Relaxed point defects in MgHg2S3 (Imm2)

Each is one defect in a periodic cell, named by the atoms that it adds and removes. Nearby atoms may have rearranged, and its site needn't be the most stable one. Unless it was free, the lattice is the bulk crystal's, which may come from another functional.

Cl in place of one S atom (ClHg16Mg8S23, charge -1), loosely relaxed in r2SCAN+rVV10:
48
Lattice="8.251 0 -5.7812 -8.251 0 -5.7812 0 12.3126 0" pbc="T T T"
Hg -0.784 3.851 -10.729
Cl 0.829 1.336 -10.235
S -0.049 10.187 -10.196
S 0.023 6.241 -9.903
Hg -1.924 2.289 -8.864
Hg 2.004 10.313 -8.749
Mg 2.077 6.218 -8.637
Mg -2.029 6.274 -8.595
Hg -2.07 10.472 -8.577
Hg 2.6 2.102 -8.293
S -6.063 12.232 -7.292
S -2.012 0.27 -7.201
S 1.963 4.236 -7.215
S 2.052 8.213 -7.241
S -2.119 8.293 -7.243
S -2.23 4.35 -7.118
S 2.145 12.259 -7.06
S 6.26 0.041 -7.047
Mg -4.101 0.129 -5.855
Mg 0.02 0.053 -5.845
Hg 4.118 4.068 -5.773
Hg -4.406 4.237 -5.773
Hg -0.061 8.174 -5.762
Hg -4.244 8.26 -5.767
Hg -0.205 4.073 -5.714
Hg 4.083 8.044 -5.732
Mg 4.186 12.279 -5.726
S 0.082 1.972 -4.371
S 3.987 1.959 -4.378
S -3.971 2.075 -4.377
S 4.223 10.245 -4.421
S -4.13 10.447 -4.432
S -0.083 10.373 -4.433
S 0.054 6.168 -4.206
S -4.142 6.264 -4.179
S 4.145 6.091 -4.131
Hg 2.062 10.241 -3.088
Mg -2.036 6.184 -2.953
Hg -1.915 2.106 -2.806
Mg 2.067 6.055 -2.807
Hg -2.151 10.334 -2.848
Hg 2.079 2.243 -2.7
S 2.028 8.159 -1.564
S -2.074 4.247 -1.501
S -2.114 8.16 -1.532
S 1.689 4.212 -1.256
Mg 0.178 12.039 -0.171
Hg -0.055 8.052 -0.062

Cl in place of one S atom (ClHg32Mg16S47, charge +1), relaxed in r2SCAN+rVV10:
96
Lattice="8.251 0 -11.5624 8.251 0 11.5624 8.251 -12.3126 0" pbc="T T T"
Mg 8.252 -0.023 -11.537
S 12.406 -6.159 -9.957
Mg 10.326 -6.157 -8.663
Hg 14.39 -10.277 -8.616
Mg 14.449 -6.158 -8.646
Hg 10.292 -2.03 -8.627
S 14.464 -8.13 -7.251
S 10.319 -4.177 -7.249
S 6.196 -0.002 -7.075
S 10.307 -0.001 -7.076
Hg 12.38 -8.163 -5.761
Hg 12.384 -4.15 -5.761
Hg 8.25 -4.13 -5.759
Mg 8.252 -0.009 -5.768
Hg 16.499 -8.204 -5.699
S 12.421 -10.327 -4.387
S 8.25 -1.995 -4.352
S 12.422 -1.988 -4.386
S 16.5 -10.349 -4.343
S 8.251 -6.157 -4.189
S 12.378 -6.157 -4.18
S 16.502 -6.158 -4.173
Hg 10.365 -10.321 -2.933
Mg 6.199 -6.158 -2.904
Mg 10.303 -6.157 -2.904
Mg 14.437 -6.157 -2.882
Mg 18.568 -6.158 -2.883
Hg 6.133 -1.996 -2.932
Hg 10.365 -2 -2.931
Hg 14.448 -10.298 -2.825
Hg 18.55 -10.3 -2.823
Hg 14.448 -2.014 -2.823
S 10.376 -8.144 -1.497
S 14.436 -8.138 -1.469
S 18.562 -8.138 -1.469
S 6.122 -4.171 -1.496
S 10.373 -4.173 -1.493
S 14.438 -4.176 -1.469
S 10.308 -12.289 -1.29
S 22.697 -12.286 -1.289
S 6.196 -0.027 -1.289
S 10.308 -0.029 -1.289
Hg 8.252 -8.645 -0.334
Hg 8.247 -3.672 -0.332
Mg 16.503 -12.291 0.026
Hg 16.497 -8.162 0.031
Hg 16.501 -4.153 0.032
Mg 4.126 -0.002 -0.007
Mg 12.377 -0.001 -0.005
Hg 12.416 -8.199 0.074
Hg 20.58 -8.201 0.073
Hg 4.08 -4.115 0.075
Hg 12.419 -4.114 0.072
S 12.389 -10.345 1.424
S 16.501 -10.31 1.418
S 20.613 -10.345 1.426
S 4.109 -1.969 1.425
S 12.387 -1.969 1.426
S 16.499 -2.005 1.418
S 8.25 -10.354 1.462
S 8.249 -1.96 1.462
Cl 8.251 -6.156 1.604
S 12.346 -6.156 1.606
S 16.502 -6.157 1.614
Hg 10.361 -10.277 2.943
Hg 14.455 -10.285 2.935
Hg 18.546 -10.284 2.937
Mg 10.304 -6.156 2.917
Mg 14.428 -6.158 2.899
Hg 6.136 -2.037 2.945
Hg 10.358 -2.038 2.947
Hg 14.453 -2.03 2.935
S 10.283 -8.131 4.309
S 14.43 -8.137 4.313
S 18.567 -8.137 4.314
S 6.215 -4.184 4.31
S 10.285 -4.184 4.312
S 14.432 -4.178 4.313
S 6.195 -0.001 4.487
S 10.307 0 4.488
Mg 16.502 -12.305 5.795
Hg 12.364 -8.164 5.801
Hg 16.497 -8.185 5.804
Hg 12.368 -4.151 5.801
Mg 4.126 -0.001 5.772
Mg 12.377 -0.001 5.77
Hg 8.249 -4.111 5.864
S 12.327 -10.326 7.176
S 16.499 -10.32 7.211
S 8.249 -1.966 7.219
S 12.329 -1.988 7.175
S 12.376 -6.158 7.382
Hg 14.382 -10.315 8.632
Hg 10.3 -2.018 8.736
S 14.375 -8.142 10.069
S 10.313 -4.177 10.093
